Relaxed structures from a DFT study of the hcp Ru(0001) / 7.3 N atoms per nm² / CsCl-type NiAl(110) junction

They can include metastable forms and reference structures, such as a clean host or a free molecule. Learned potentials proposed many of the starting structures, and made any amorphous part.

The stack (Al34N6Ni34Ru65), relaxed in r2SCAN under constraints:
139
Lattice="7.0849 0 0 2.4468 11.5407 0 0 0 33" pbc="T T F"
Ru 3.029 0.592 6.5
Ru 0.493 1.479 6.5
Ru 5.041 2.367 6.5
Ru 2.504 3.255 6.5
Ru 7.052 4.143 6.5
Ru 4.515 5.03 6.5
Ru 1.979 5.918 6.5
Ru 6.527 6.806 6.5
Ru 3.99 7.694 6.5
Ru 8.538 8.581 6.5
Ru 6.001 9.469 6.5
Ru 3.465 10.357 6.5
Ru 8.013 11.245 6.5
Ru 0.003 0 8.635
Ru 4.551 0.888 8.635
Ru 2.014 1.776 8.635
Ru 6.562 2.663 8.635
Ru 4.026 3.551 8.635
Ru 1.489 4.439 8.635
Ru 6.037 5.327 8.635
Ru 3.5 6.214 8.635
Ru 8.048 7.102 8.635
Ru 5.512 7.99 8.635
Ru 2.975 8.878 8.635
Ru 7.523 9.765 8.635
Ru 4.986 10.653 8.635
Ru 4.513 5.022 10.746
Ru 1.971 5.912 10.748
Ru 3.98 7.692 10.734
Ru 8.53 8.587 10.748
Ru 3.032 0.6 10.793
Ru 0.493 1.481 10.779
Ru 5.04 2.354 10.772
Ru 2.505 3.245 10.796
Ru 7.046 4.132 10.78
Ru 6.535 6.802 10.757
Ru 6.008 9.478 10.764
Ru 3.457 10.378 10.754
Ru 8.016 11.258 10.76
Ru 5.516 7.963 12.839
Ru 4.033 3.535 12.937
Ru 1.468 4.432 12.899
Ru 6.039 5.326 12.871
Ru 3.488 6.184 12.87
Ru 8.034 7.108 12.911
Ru 2.959 8.919 12.862
Ru 7.544 9.778 12.907
Ru 4.957 10.666 12.884
Ru 0.009 0.009 12.96
Ru 4.535 0.879 12.972
Ru 2.02 1.755 12.967
Ru 6.562 2.666 12.956
Ru 3.9 7.655 14.887
Ru 6.043 9.463 14.923
Ru 2.504 3.31 15.015
Ru 4.427 5.011 14.992
Ru 1.979 5.904 15.02
Ru 6.56 6.765 15.04
Ru 8.525 8.571 15.018
Ru 0.478 1.554 15.074
Ru 5.05 2.345 15.067
Ru 7.072 4.108 15.076
Ru 7.997 11.275 15.123
Ru 3.03 0.606 15.164
Ru 3.403 10.374 15.17
N 5.448 7.949 16.017
N 5.915 5.273 16.221
N 5.075 10.507 16.302
N 2.922 8.72 16.385
Al 6.741 0.639 17.33
Al 2.119 2.231 17.278
Al 4.594 3.857 17.273
Ni 2.281 4.616 17.28
Ni 4.444 1.304 17.395
Ni 6.876 2.979 17.387
Al 2.312 7.064 17.359
Al 6.855 10.364 17.356
Ni 7.151 5.55 17.478
Al 4.581 8.723 17.483
Ni 2.119 9.854 17.6
Ni 4.406 11.46 17.688
N 4.023 7.122 18.341
N 6.269 8.81 18.356
Al 5.803 7.084 19.143
Ni 3.361 3.191 19.324
Al 1.009 3.972 19.313
Al 3.448 5.606 19.35
Ni 0.919 1.516 19.407
Al 5.653 2.251 19.388
Al 7.887 8.847 19.39
Ni 8.011 11.351 19.418
Al 3.281 0.748 19.483
Ni 5.768 4.646 19.455
Ni 8.168 6.389 19.529
Ni 3.107 8.215 19.647
Al 3.245 10.611 19.568
Ni 5.53 9.925 19.709
Al 2.133 2.336 21.435
Ni 6.878 3.094 21.414
Al 4.519 3.948 21.439
Ni 2.18 4.782 21.424
Al 6.807 0.656 21.469
Ni 4.487 1.495 21.464
Al 6.882 5.564 21.454
Ni 4.564 6.417 21.458
Al 2.128 7.217 21.537
Ni 6.826 8.024 21.471
Al 4.473 8.888 21.534
Ni 2.07 9.69 21.472
Al 6.889 10.563 21.519
Ni 4.543 11.414 21.506
Al 3.284 0.637 23.487
Ni 0.929 1.462 23.487
Al 5.658 2.286 23.487
Ni 3.302 3.11 23.487
Al 0.947 3.935 23.487
Ni 5.676 4.759 23.487
Al 3.321 5.583 23.487
Ni 8.05 6.408 23.487
Al 5.694 7.232 23.487
Ni 3.339 8.056 23.487
Al 8.068 8.881 23.487
Ni 5.713 9.705 23.487
Al 3.357 10.529 23.487
Ni 8.086 11.354 23.487
Al 6.827 0.637 25.504
Ni 4.471 1.462 25.504
Al 2.115 2.286 25.504
Ni 6.845 3.11 25.504
Al 4.489 3.935 25.504
Ni 2.134 4.759 25.504
Al 6.863 5.583 25.504
Ni 4.508 6.408 25.504
Al 2.152 7.232 25.504
Ni 6.881 8.056 25.504
Al 4.526 8.881 25.504
Ni 2.17 9.705 25.504
Al 6.9 10.529 25.504
Ni 4.544 11.354 25.504

The stack (Al34N6Ni34Ru65), relaxed in r2SCAN under constraints:
139
Lattice="7.0849 0 0 2.4468 11.5407 0 0 0 33" pbc="T T F"
Ru 3.029 0.592 6.5
Ru 0.493 1.479 6.5
Ru 5.041 2.367 6.5
Ru 2.504 3.255 6.5
Ru 7.052 4.143 6.5
Ru 4.515 5.03 6.5
Ru 1.979 5.918 6.5
Ru 6.527 6.806 6.5
Ru 3.99 7.694 6.5
Ru 8.538 8.581 6.5
Ru 6.001 9.469 6.5
Ru 3.465 10.357 6.5
Ru 8.013 11.245 6.5
Ru 0.003 0 8.635
Ru 4.551 0.888 8.635
Ru 2.014 1.776 8.635
Ru 6.562 2.663 8.635
Ru 4.026 3.551 8.635
Ru 1.489 4.439 8.635
Ru 6.037 5.327 8.635
Ru 3.5 6.214 8.635
Ru 8.048 7.102 8.635
Ru 5.512 7.99 8.635
Ru 2.975 8.878 8.635
Ru 7.523 9.765 8.635
Ru 4.986 10.653 8.635
Ru 1.975 5.914 10.744
Ru 3.993 7.682 10.749
Ru 8.015 11.259 10.741
Ru 3.039 0.598 10.751
Ru 0.493 1.492 10.773
Ru 5.044 2.37 10.762
Ru 2.495 3.247 10.787
Ru 7.05 4.135 10.785
Ru 4.51 5.035 10.783
Ru 6.524 6.799 10.792
Ru 8.537 8.578 10.752
Ru 6.009 9.47 10.755
Ru 3.469 10.364 10.759
Ru 0.009 0.008 12.876
Ru 4.015 3.561 12.874
Ru 1.482 4.438 12.924
Ru 6.014 5.321 12.937
Ru 3.492 6.212 12.939
Ru 8.051 7.094 12.897
Ru 5.51 7.977 12.898
Ru 2.996 8.859 12.85
Ru 7.543 9.763 12.905
Ru 5.009 10.657 12.862
Ru 4.55 0.917 12.95
Ru 2 1.764 12.965
Ru 6.554 2.659 12.977
Ru 2.405 3.248 15.046
Ru 7.072 4.19 15.045
Ru 1.921 5.893 15.035
Ru 4.033 7.611 15.038
Ru 8.524 8.531 14.997
Ru 6.111 9.387 14.973
Ru 3.512 10.314 14.979
Ru 7.995 11.24 15.002
Ru 3.09 0.616 15.062
Ru 0.485 1.528 15.144
Ru 5.043 2.368 15.115
Ru 4.503 5.078 15.083
Ru 6.542 6.795 15.068
N 5.136 10.543 16.144
N 9.487 11.467 16.237
N 3.898 3.58 16.281
N 2.961 8.724 16.261
Al 7.257 8.325 17.237
Al 7.717 3.229 17.342
Ni 5.413 4.064 17.346
Ni 2.868 4.752 17.344
Ni 7.552 5.706 17.3
Al 5.142 6.586 17.321
Ni 2.653 7.185 17.313
Al 5.235 1.408 17.432
Ni 2.881 2.224 17.427
Al 2.62 9.988 17.582
Al 5.168 11.469 17.711
Ni 0.493 0.85 17.778
N 5.682 8.256 18.273
N 7.98 9.8 18.283
Ni 6.347 2.337 19.434
Al 4.028 3.236 19.403
Al 6.429 4.769 19.413
Ni 4.083 5.653 19.438
Al 1.735 6.354 19.362
Al 4.121 8.146 19.369
Al 6.409 9.709 19.414
Ni 3.961 0.772 19.53
Ni 1.693 3.982 19.488
Al 8.651 11.348 19.52
Al 1.657 1.605 19.607
Ni 6.513 7.118 19.623
Ni 8.903 8.735 19.634
Ni 3.955 10.655 19.565
Ni 0.409 0.684 21.523
Al 5.182 1.541 21.51
Ni 2.874 2.38 21.514
Al 7.556 3.182 21.495
Ni 5.208 3.981 21.465
Al 2.857 4.836 21.485
Ni 7.569 5.644 21.466
Al 5.2 6.457 21.508
Ni 2.883 7.3 21.455
Al 7.586 8.11 21.549
Ni 5.234 8.977 21.497
Al 2.864 9.768 21.548
Ni 7.542 10.602 21.528
Al 5.227 11.44 21.526
Ni 3.979 0.718 23.519
Al 1.624 1.542 23.519
Ni 6.353 2.367 23.519
Al 3.997 3.191 23.519
Ni 1.642 4.015 23.519
Al 6.371 4.84 23.519
Ni 4.016 5.664 23.519
Al 1.66 6.488 23.519
Ni 6.39 7.313 23.519
Al 4.034 8.137 23.519
Ni 8.763 8.961 23.519
Al 6.408 9.786 23.519
Ni 4.052 10.61 23.519
Al 8.782 11.434 23.519
Ni 0.437 0.718 25.536
Al 5.166 1.542 25.536
Ni 2.811 2.367 25.536
Al 7.54 3.191 25.536
Ni 5.184 4.015 25.536
Al 2.829 4.84 25.536
Ni 7.558 5.664 25.536
Al 5.203 6.488 25.536
Ni 2.847 7.313 25.536
Al 7.576 8.137 25.536
Ni 5.221 8.961 25.536
Al 2.865 9.786 25.536
Ni 7.595 10.61 25.536
Al 5.239 11.434 25.536

The stack (Al34N6Ni34Ru64), relaxed in r2SCAN under constraints:
138
Lattice="7.0849 0 0 2.4468 11.5407 0 0 0 33" pbc="T T F"
Ru 3.029 0.592 6.5
Ru 0.493 1.479 6.5
Ru 5.041 2.367 6.5
Ru 2.504 3.255 6.5
Ru 7.052 4.143 6.5
Ru 4.515 5.03 6.5
Ru 1.979 5.918 6.5
Ru 6.527 6.806 6.5
Ru 3.99 7.694 6.5
Ru 8.538 8.581 6.5
Ru 6.001 9.469 6.5
Ru 3.465 10.357 6.5
Ru 8.013 11.245 6.5
Ru 0.003 0 8.635
Ru 4.551 0.888 8.635
Ru 2.014 1.776 8.635
Ru 6.562 2.663 8.635
Ru 4.026 3.551 8.635
Ru 1.489 4.439 8.635
Ru 6.037 5.327 8.635
Ru 3.5 6.214 8.635
Ru 8.048 7.102 8.635
Ru 5.512 7.99 8.635
Ru 2.975 8.878 8.635
Ru 7.523 9.765 8.635
Ru 4.986 10.653 8.635
Ru 3.025 0.598 10.751
Ru 0.486 1.504 10.751
Ru 5.046 2.367 10.775
Ru 2.498 3.265 10.771
Ru 7.052 4.146 10.752
Ru 4.508 5.028 10.789
Ru 1.974 5.914 10.779
Ru 6.521 6.803 10.793
Ru 3.993 7.68 10.763
Ru 8.531 8.581 10.784
Ru 6.004 9.46 10.754
Ru 3.46 10.353 10.757
Ru 8.007 11.25 10.761
Ru 5.025 10.671 12.83
Ru 7.088 0.042 12.851
Ru 4.504 0.888 12.887
Ru 2.04 1.766 12.865
Ru 6.537 2.681 12.943
Ru 4.01 3.531 12.901
Ru 6.014 5.331 12.931
Ru 8.044 7.104 12.916
Ru 5.517 7.999 12.933
Ru 2.97 8.834 12.876
Ru 7.517 9.756 12.913
Ru 1.472 4.428 12.955
Ru 3.487 6.204 12.951
Ru 3.44 10.37 14.816
Ru 8.039 11.219 14.927
Ru 0.442 1.473 15.006
Ru 7.023 4.191 15.029
Ru 3.994 7.66 15.015
Ru 5.055 2.318 15.103
Ru 2.428 3.26 15.106
Ru 4.504 5.062 15.082
Ru 1.919 5.925 15.076
Ru 6.531 6.79 15.057
Ru 8.601 8.631 15.07
Ru 6.046 9.391 15.089
N 1.846 1.783 16.307
N 4.028 3.547 16.27
N 4.709 10.302 16.32
N 4.672 0.645 16.439
Al 2.911 0.397 16.912
Al 2.928 9.566 17.11
Al 7.487 7.877 17.248
Ni 7.597 10.193 17.242
Ni 0.788 2.952 17.277
Al 2.777 4.703 17.332
Ni 7.518 5.474 17.302
Al 5.148 6.429 17.284
Ni 2.757 7.176 17.311
Al 6.209 1.2 17.35
Ni 5.471 3.917 17.388
Ni 5.231 8.867 17.476
N 9.295 11.024 18
N 2.633 0.225 18.739
Ni 3.929 5.685 19.339
Al 6.196 10.037 19.341
Al 1.583 1.663 19.371
Ni 6.315 2.45 19.45
Al 4.015 3.31 19.435
Ni 1.618 4.075 19.409
Al 6.351 4.921 19.398
Al 1.572 6.525 19.369
Ni 6.292 7.417 19.371
Al 3.899 8.111 19.365
Ni 8.598 8.968 19.365
Ni 3.746 10.496 19.411
Ni 4.143 0.994 19.58
Al 8.661 11.518 19.668
Al 2.755 4.938 21.427
Ni 7.485 5.777 21.408
Al 5.112 6.595 21.407
Ni 2.747 7.389 21.442
Al 7.46 8.227 21.411
Ni 5.094 9.08 21.392
Al 5.135 11.536 21.445
Ni 0.426 0.858 21.468
Al 5.136 1.688 21.531
Ni 2.733 2.472 21.452
Al 7.483 3.312 21.452
Ni 5.132 4.152 21.452
Al 2.733 9.846 21.469
Ni 7.415 10.665 21.47
Ni 3.891 0.819 23.46
Al 1.536 1.644 23.46
Ni 6.265 2.468 23.46
Al 3.91 3.292 23.46
Ni 1.554 4.117 23.46
Al 6.284 4.941 23.46
Ni 3.928 5.765 23.46
Al 1.572 6.59 23.46
Ni 6.302 7.414 23.46
Al 3.946 8.238 23.46
Ni 8.676 9.063 23.46
Al 6.32 9.887 23.46
Ni 3.965 10.711 23.46
Al 8.694 11.536 23.46
Ni 0.349 0.819 25.477
Al 5.078 1.644 25.477
Ni 2.723 2.468 25.477
Al 7.452 3.292 25.477
Ni 5.097 4.117 25.477
Al 2.741 4.941 25.477
Ni 7.47 5.765 25.477
Al 5.115 6.59 25.477
Ni 2.759 7.414 25.477
Al 7.489 8.238 25.477
Ni 5.133 9.063 25.477
Al 2.778 9.887 25.477
Ni 7.507 10.711 25.477
Al 5.151 11.536 25.477

The stack (Al34N6Ni34Ru65), relaxed in r2SCAN under constraints:
139
Lattice="7.0849 0 0 2.4468 11.5407 0 0 0 33" pbc="T T F"
Ru 3.029 0.592 6.5
Ru 0.493 1.479 6.5
Ru 5.041 2.367 6.5
Ru 2.504 3.255 6.5
Ru 7.052 4.143 6.5
Ru 4.515 5.03 6.5
Ru 1.979 5.918 6.5
Ru 6.527 6.806 6.5
Ru 3.99 7.694 6.5
Ru 8.538 8.581 6.5
Ru 6.001 9.469 6.5
Ru 3.465 10.357 6.5
Ru 8.013 11.245 6.5
Ru 0.003 0 8.635
Ru 4.551 0.888 8.635
Ru 2.014 1.776 8.635
Ru 6.562 2.663 8.635
Ru 4.026 3.551 8.635
Ru 1.489 4.439 8.635
Ru 6.037 5.327 8.635
Ru 3.5 6.214 8.635
Ru 8.048 7.102 8.635
Ru 5.512 7.99 8.635
Ru 2.975 8.878 8.635
Ru 7.523 9.765 8.635
Ru 4.986 10.653 8.635
Ru 3.031 0.586 10.736
Ru 0.491 1.487 10.744
Ru 5.036 2.374 10.741
Ru 8.012 11.238 10.748
Ru 2.502 3.274 10.764
Ru 7.055 4.16 10.774
Ru 4.513 5.043 10.779
Ru 1.973 5.926 10.781
Ru 6.516 6.808 10.801
Ru 3.988 7.679 10.778
Ru 8.528 8.58 10.799
Ru 6.003 9.454 10.751
Ru 3.461 10.349 10.756
Ru 4.991 10.631 12.838
Ru 4.568 0.891 12.851
Ru 2.041 1.775 12.876
Ru 6.537 2.698 12.868
Ru 4.034 3.561 12.864
Ru 1.481 4.457 12.945
Ru 8.026 7.115 12.943
Ru 2.971 8.877 12.901
Ru 7.498 9.768 12.943
Ru 2.443 11.499 12.86
Ru 6.014 5.338 12.954
Ru 3.488 6.197 12.985
Ru 5.497 8.004 12.958
Ru 0.504 1.528 14.876
Ru 3.054 0.549 14.985
Ru 5.077 2.326 14.987
Ru 8.564 8.579 15.047
Ru 3.419 10.356 15.005
Ru 8.096 11.187 15.034
Ru 2.433 3.241 15.079
Ru 7.098 4.094 15.117
Ru 4.521 5.051 15.107
Ru 1.927 5.993 15.11
Ru 6.512 6.781 15.058
Ru 3.942 7.662 15.053
Ru 6.014 9.419 15.136
N 4.023 3.491 16.225
N 4.618 0.736 16.28
N 4.874 10.662 16.301
N 0.958 2.714 16.408
Al 1.75 0.961 17.07
Al 4.811 6.734 17.289
Ni 2.441 7.591 17.327
Al 7.163 8.288 17.283
Al 2.349 10.163 17.348
Al 2.385 5.019 17.406
Ni 7.168 5.832 17.38
Ni 4.832 9.227 17.511
Ni 7.102 10.749 17.53
Al 4.548 1.981 17.64
Ni 7.051 3.399 17.733
Ni 4.811 4.351 17.679
N 0.509 0.266 18.277
N 2.8 1.851 18.371
Al 6.017 0.154 19.381
Al 1.145 1.8 19.426
Ni 3.573 5.855 19.419
Al 8.327 6.746 19.396
Ni 5.958 7.504 19.381
Al 3.596 8.298 19.407
Ni 8.336 9.171 19.382
Al 3.433 3.374 19.511
Al 6.001 5.086 19.52
Al 6.026 9.912 19.516
Ni 5.783 2.635 19.619
Ni 1.228 4.352 19.584
Ni 3.756 10.674 19.627
Ni 3.702 0.739 19.664
Ni 7.094 0.977 21.504
Ni 2.315 2.61 21.546
Al 7.09 3.447 21.526
Ni 4.725 4.247 21.529
Al 2.4 5.094 21.521
Ni 7.14 5.929 21.508
Al 4.768 6.715 21.47
Ni 2.408 7.539 21.462
Al 7.143 8.364 21.477
Ni 4.75 9.171 21.502
Al 2.417 10 21.5
Ni 7.208 10.844 21.492
Al 2.362 0.111 21.557
Al 4.72 1.775 21.569
Al 5.892 0.132 23.525
Ni 3.536 0.957 23.525
Al 1.181 1.781 23.525
Ni 5.91 2.605 23.525
Al 3.554 3.43 23.525
Ni 1.199 4.254 23.525
Al 5.928 5.078 23.525
Ni 3.573 5.903 23.525
Al 8.302 6.727 23.525
Ni 5.946 7.551 23.525
Al 3.591 8.376 23.525
Ni 8.32 9.2 23.525
Al 5.965 10.024 23.525
Ni 3.609 10.849 23.525
Al 2.349 0.132 25.542
Ni 7.079 0.957 25.542
Al 4.723 1.781 25.542
Ni 2.368 2.605 25.542
Al 7.097 3.43 25.542
Ni 4.741 4.254 25.542
Al 2.386 5.078 25.542
Ni 7.115 5.903 25.542
Al 4.76 6.727 25.542
Ni 2.404 7.551 25.542
Al 7.133 8.376 25.542
Ni 4.778 9.2 25.542
Al 2.422 10.024 25.542
Ni 7.152 10.849 25.542

The stack (Al34N6Ni34Ru65), relaxed in r2SCAN under constraints:
139
Lattice="7.0849 0 0 2.4468 11.5407 0 0 0 33" pbc="T T F"
Ru 3.029 0.592 6.5
Ru 0.493 1.479 6.5
Ru 5.041 2.367 6.5
Ru 2.504 3.255 6.5
Ru 7.052 4.143 6.5
Ru 4.515 5.03 6.5
Ru 1.979 5.918 6.5
Ru 6.527 6.806 6.5
Ru 3.99 7.694 6.5
Ru 8.538 8.581 6.5
Ru 6.001 9.469 6.5
Ru 3.465 10.357 6.5
Ru 8.013 11.245 6.5
Ru 0.003 0 8.635
Ru 4.551 0.888 8.635
Ru 2.014 1.776 8.635
Ru 6.562 2.663 8.635
Ru 4.026 3.551 8.635
Ru 1.489 4.439 8.635
Ru 6.037 5.327 8.635
Ru 3.5 6.214 8.635
Ru 8.048 7.102 8.635
Ru 5.512 7.99 8.635
Ru 2.975 8.878 8.635
Ru 7.523 9.765 8.635
Ru 4.986 10.653 8.635
Ru 1.984 5.908 10.744
Ru 3.989 7.698 10.735
Ru 5.998 9.479 10.744
Ru 3.027 0.589 10.78
Ru 0.491 1.485 10.793
Ru 5.044 2.366 10.766
Ru 2.502 3.258 10.791
Ru 7.052 4.136 10.756
Ru 4.509 5.03 10.783
Ru 6.517 6.809 10.769
Ru 8.533 8.588 10.761
Ru 3.466 10.359 10.771
Ru 8.012 11.261 10.765
Ru 0.012 0.001 12.917
Ru 4.547 0.889 12.923
Ru 2.02 1.774 12.92
Ru 4.025 3.542 12.93
Ru 1.479 4.425 12.932
Ru 6.033 5.312 12.867
Ru 3.51 6.226 12.925
Ru 8.047 7.094 12.852
Ru 5.495 8.015 12.925
Ru 2.975 8.885 12.868
Ru 7.513 9.797 12.878
Ru 4.953 10.66 12.944
Ru 6.571 2.659 12.956
Ru 0.539 1.463 15.045
Ru 5.065 2.35 15.024
Ru 4.44 5.004 15.043
Ru 2.025 5.845 14.977
Ru 6.504 6.84 15.003
Ru 8.503 8.612 14.952
Ru 6.023 9.537 15.01
Ru 8.013 11.293 15.023
Ru 3.037 0.604 15.053
Ru 2.537 3.24 15.067
Ru 7.078 4.101 15.101
Ru 4.011 7.683 15.053
Ru 3.436 10.38 15.143
N 8.099 7.013 16.134
N 5.973 5.372 16.219
N 2.923 8.823 16.247
Ni 7.406 10.199 17.142
Al 5.809 8.126 17.181
Ni 7.102 0.193 17.295
Al 4.679 1.002 17.253
Ni 2.314 1.786 17.312
Al 7.056 2.64 17.265
Al 2.424 4.567 17.322
Al 4.807 10.737 17.304
Ni 4.578 3.406 17.351
Ni 4.714 5.959 17.449
Al 1.904 7.857 17.495
Ni 7.105 5.043 17.639
N 2.934 6.407 18.233
N 7.364 8.581 18.214
N 4.653 9.078 18.366
Ni 5.905 1.855 19.324
Ni 1.21 3.487 19.331
Ni 3.597 0.245 19.425
Al 1.201 1.038 19.355
Al 3.537 2.654 19.373
Al 5.929 4.254 19.447
Al 3.863 7.65 19.42
Al 8.4 10.951 19.37
Al 1.397 5.91 19.525
Al 6.148 9.316 19.526
Ni 3.591 10.203 19.546
Ni 3.698 5.066 19.556
Ni 6.169 6.655 19.551
Ni 8.457 8.386 19.787
Ni 0.091 0.175 21.445
Al 4.809 1.023 21.446
Ni 2.432 1.831 21.442
Al 7.163 2.633 21.429
Ni 4.791 3.48 21.457
Al 2.461 4.281 21.484
Ni 7.218 5.071 21.51
Al 4.884 5.942 21.502
Ni 2.553 6.8 21.511
Ni 4.934 8.398 21.529
Ni 7.238 10.111 21.504
Al 4.894 10.922 21.487
Al 7.234 7.553 21.576
Al 2.571 9.273 21.552
Ni 3.644 0.172 23.506
Al 1.289 0.996 23.506
Ni 6.018 1.821 23.506
Al 3.663 2.645 23.506
Ni 1.307 3.469 23.506
Al 6.036 4.294 23.506
Ni 3.681 5.118 23.506
Al 1.325 5.942 23.506
Ni 6.055 6.767 23.506
Al 3.699 7.591 23.506
Ni 8.428 8.415 23.506
Al 6.073 9.24 23.506
Ni 3.717 10.064 23.506
Al 8.447 10.888 23.506
Ni 0.102 0.172 25.523
Al 4.831 0.996 25.523
Ni 2.476 1.821 25.523
Al 7.205 2.645 25.523
Ni 4.849 3.469 25.523
Al 2.494 4.294 25.523
Ni 7.223 5.118 25.523
Al 4.868 5.942 25.523
Ni 2.512 6.767 25.523
Al 7.241 7.591 25.523
Ni 4.886 8.415 25.523
Al 2.53 9.24 25.523
Ni 7.26 10.064 25.523
Al 4.904 10.888 25.523

The stack (Al34N6Ni34Ru65), relaxed in r2SCAN under constraints:
139
Lattice="7.0849 0 0 2.4468 11.5407 0 0 0 33" pbc="T T F"
Ru 3.029 0.592 6.5
Ru 0.493 1.479 6.5
Ru 5.041 2.367 6.5
Ru 2.504 3.255 6.5
Ru 7.052 4.143 6.5
Ru 4.515 5.03 6.5
Ru 1.979 5.918 6.5
Ru 6.527 6.806 6.5
Ru 3.99 7.694 6.5
Ru 8.538 8.581 6.5
Ru 6.001 9.469 6.5
Ru 3.465 10.357 6.5
Ru 8.013 11.245 6.5
Ru 0.003 0 8.635
Ru 4.551 0.888 8.635
Ru 2.014 1.776 8.635
Ru 6.562 2.663 8.635
Ru 4.026 3.551 8.635
Ru 1.489 4.439 8.635
Ru 6.037 5.327 8.635
Ru 3.5 6.214 8.635
Ru 8.048 7.102 8.635
Ru 5.512 7.99 8.635
Ru 2.975 8.878 8.635
Ru 7.523 9.765 8.635
Ru 4.986 10.653 8.635
Ru 0.492 1.477 10.744
Ru 3.041 0.591 10.76
Ru 5.038 2.37 10.751
Ru 2.506 3.261 10.769
Ru 7.053 4.156 10.753
Ru 4.508 5.04 10.768
Ru 1.971 5.915 10.795
Ru 6.52 6.811 10.795
Ru 3.99 7.69 10.766
Ru 8.54 8.58 10.792
Ru 6.004 9.46 10.778
Ru 3.468 10.35 10.755
Ru 8.019 11.238 10.762
Ru 6.563 2.677 12.844
Ru 4.562 0.886 12.912
Ru 2.027 1.769 12.864
Ru 4.019 3.564 12.9
Ru 6.029 5.342 12.923
Ru 3.48 6.221 12.918
Ru 8.036 7.109 12.922
Ru 2.978 8.878 12.931
Ru 7.511 9.75 12.909
Ru 5.003 10.645 12.868
Ru 2.47 11.513 12.916
Ru 1.473 4.438 12.951
Ru 5.497 7.995 12.958
Ru 0.43 1.476 14.926
Ru 3.107 0.566 14.983
Ru 5.068 2.403 14.976
Ru 2.557 3.344 15.032
Ru 4.449 5.043 15.019
Ru 6.536 6.786 15.044
Ru 8.557 8.561 15.037
Ru 8.05 11.213 15.044
Ru 7.005 4.211 15.063
Ru 1.936 5.928 15.086
Ru 3.948 7.653 15.051
Ru 6.021 9.441 15.089
Ru 3.443 10.313 15.052
N 1.998 1.763 16.09
N 4.969 10.641 16.371
N 6.521 2.729 16.474
Al 5.812 1.082 17.136
Al 1.145 3.342 17.185
Ni 5.31 4.052 17.236
Ni 2.924 4.995 17.19
Ni 7.407 5.691 17.307
Al 4.87 6.485 17.266
Ni 2.423 7.479 17.294
Al 7.112 8.142 17.269
Al 9.193 9.998 17.28
Ni 4.623 8.994 17.368
Ni 6.68 10.546 17.39
Al 1.966 0.553 17.532
N 0.191 0.224 18.173
N 4.746 1.432 18.621
N 1.98 2.385 18.58
Al 3.691 3.106 18.821
Al 8.418 6.465 19.344
Al 6.049 4.889 19.384
Ni 3.672 5.559 19.449
Ni 5.999 7.27 19.364
Al 3.578 8.055 19.393
Ni 8.278 8.963 19.393
Ni 3.32 0.451 19.503
Al 5.887 9.667 19.488
Ni 3.568 10.483 19.527
Al 8.185 11.46 19.489
Ni 1.239 4.034 19.581
Al 0.899 1.437 19.705
Ni 5.867 2.569 19.741
Al 4.589 1.566 21.543
Ni 4.665 4.036 21.474
Al 2.394 4.879 21.498
Ni 7.15 5.707 21.457
Al 4.751 6.5 21.454
Ni 2.362 7.338 21.486
Al 7.078 8.141 21.467
Ni 4.662 8.965 21.504
Al 2.325 9.791 21.497
Ni 7.091 10.61 21.522
Al 4.686 11.433 21.545
Ni 6.9 0.741 21.602
Ni 2.303 2.405 21.601
Al 7.065 3.266 21.59
Ni 3.458 0.747 23.529
Al 1.103 1.571 23.529
Ni 5.832 2.396 23.529
Al 3.477 3.22 23.529
Ni 1.121 4.044 23.529
Al 5.85 4.869 23.529
Ni 3.495 5.693 23.529
Al 8.224 6.517 23.529
Ni 5.869 7.342 23.529
Al 3.513 8.166 23.529
Ni 8.243 8.99 23.529
Al 5.887 9.815 23.529
Ni 3.531 10.639 23.529
Al 8.261 11.463 23.529
Ni 7.001 0.747 25.546
Al 4.645 1.571 25.546
Ni 2.29 2.396 25.546
Al 7.019 3.22 25.546
Ni 4.664 4.044 25.546
Al 2.308 4.869 25.546
Ni 7.037 5.693 25.546
Al 4.682 6.517 25.546
Ni 2.326 7.342 25.546
Al 7.056 8.166 25.546
Ni 4.7 8.99 25.546
Al 2.345 9.815 25.546
Ni 7.074 10.639 25.546
Al 4.718 11.463 25.546
